Relaxed surfaces of IrTe2 (P-3m1)

Miller indices refer to the conventional cell with roughly a = 4.0 Å, c = 5.5 Å. A slab's termination, or an adsorbate's site, needn't be the most stable one. Unless it was free, the lattice is the bulk crystal's, which may come from another functional.

A (0001) slab (2 Ir and 4 Te atoms), relaxed in RPBE:
6
Lattice="3.9621 0 0 -1.9811 3.4313 0 0 0 22.4978" pbc="T T F"
Te 1.981 1.144 6.987
Ir 0 0 8.409
Te 0 2.288 9.803
Te 1.981 1.144 12.695
Ir 0 0 14.089
Te 0 2.288 15.511

A (0001) slab with H added as an adsorbate (1 H, 6 Ir and 12 Te atoms), relaxed in RPBE with the first 9 atoms held:
19
Lattice="0 6.8626 0 -5.9432 3.4313 0 0 0 22.4978" pbc="T T F"
Te -1.981 1.144 5.737
Te -3.962 4.575 5.737
Te 0 4.575 5.737
Ir 0 0 7.159
Ir -1.981 3.431 7.159
Ir -3.962 6.863 7.159
Te -3.962 2.288 8.553
Te 0 2.288 8.553
Te -1.981 5.719 8.553
Te -1.92 1.108 11.6
Te -4.024 4.54 11.6
Te 0 4.646 11.6
Ir -1.981 3.431 12.907
Ir -3.962 6.863 12.907
Ir 0 0 13.245
Te -3.823 2.207 14.401
Te 0 2.448 14.401
Te -2.12 5.639 14.401
H 0 0 14.827

A (0001) slab with H added as an adsorbate (1 H, 6 Ir and 12 Te atoms), relaxed in RPBE with the first 9 atoms held:
19
Lattice="0 6.8626 0 -5.9432 3.4313 0 0 0 22.4978" pbc="T T F"
Te -1.981 1.144 5.737
Te -3.962 4.575 5.737
Te 0 4.575 5.737
Ir 0 0 7.159
Ir -1.981 3.431 7.159
Ir -3.962 6.863 7.159
Te -3.962 2.288 8.553
Te 0 2.288 8.553
Te -1.981 5.719 8.553
Te -3.956 4.571 11.552
Te -5.942 8.013 11.553
Te -1.986 8.002 11.553
Ir -2.039 3.464 12.97
Ir 0 6.796 12.971
Ir -3.905 6.895 12.971
Te -0.001 2.288 14.173
Te -3.961 2.287 14.418
Te -1.98 5.718 14.418
H -0.007 2.292 15.898

A (0001) slab (6 Ir and 12 Te atoms), relaxed in RPBE with the first 9 atoms held:
18
Lattice="0 6.8626 0 -5.9432 3.4313 0 0 0 22.4978" pbc="T T F"
Te -1.981 1.144 5.737
Te -3.962 4.575 5.737
Te 0 4.575 5.737
Ir 0 0 7.159
Ir -1.981 3.431 7.159
Ir -3.962 6.863 7.159
Te -3.962 2.288 8.553
Te 0 2.288 8.553
Te -1.981 5.719 8.553
Te -1.981 1.144 11.534
Te -3.962 4.575 11.534
Te 0 4.575 11.534
Ir 0 0 12.93
Ir -1.981 3.431 12.929
Ir -3.962 6.863 12.929
Te -3.962 2.287 14.354
Te 0 2.288 14.354
Te -1.981 5.719 14.354

A (0001) slab with CO added as an adsorbate (1 C, 6 Ir, 1 O and 12 Te atoms), relaxed in RPBE with the first 9 atoms held:
20
Lattice="0 6.8626 0 -5.9432 3.4313 0 0 0 22.4978" pbc="T T F"
Te -1.981 1.144 5.737
Te -3.962 4.575 5.737
Te 0 4.575 5.737
Ir 0 0 7.159
Ir -1.981 3.431 7.159
Ir -3.962 6.863 7.159
Te -3.962 2.288 8.553
Te 0 2.288 8.553
Te -1.981 5.719 8.553
Te -1.951 1.128 11.527
Te -3.965 4.613 11.525
Te -0.033 4.558 11.526
Ir -5.888 3.399 12.925
Ir -2.04 3.401 12.923
Ir -3.964 6.929 12.923
Te -0.002 2.29 14.309
Te -1.984 5.72 14.311
Te -3.963 2.288 14.425
C -0.968 0.6 18.708
O -1.87 1.146 19.141

A (0001) slab with CO added as an adsorbate (1 C, 6 Ir, 1 O and 12 Te atoms), relaxed in RPBE with the first 9 atoms held:
20
Lattice="0 6.8626 0 -5.9432 3.4313 0 0 0 22.4978" pbc="T T F"
Te -1.981 1.144 5.737
Te -3.962 4.575 5.737
Te 0 4.575 5.737
Ir 0 0 7.159
Ir -1.981 3.431 7.159
Ir -3.962 6.863 7.159
Te -3.962 2.288 8.553
Te 0 2.288 8.553
Te -1.981 5.719 8.553
Te -4.135 4.492 11.735
Te -0.022 4.752 11.735
Te -1.853 7.924 11.734
Ir -2.003 3.435 12.944
Ir -3.984 6.866 12.944
Ir -0.022 6.866 13.603
Te -0.022 2.615 14.489
Te -2.284 5.56 14.489
Te -3.703 8.992 14.488
C -0.024 6.865 15.49
O -0.023 6.865 16.661
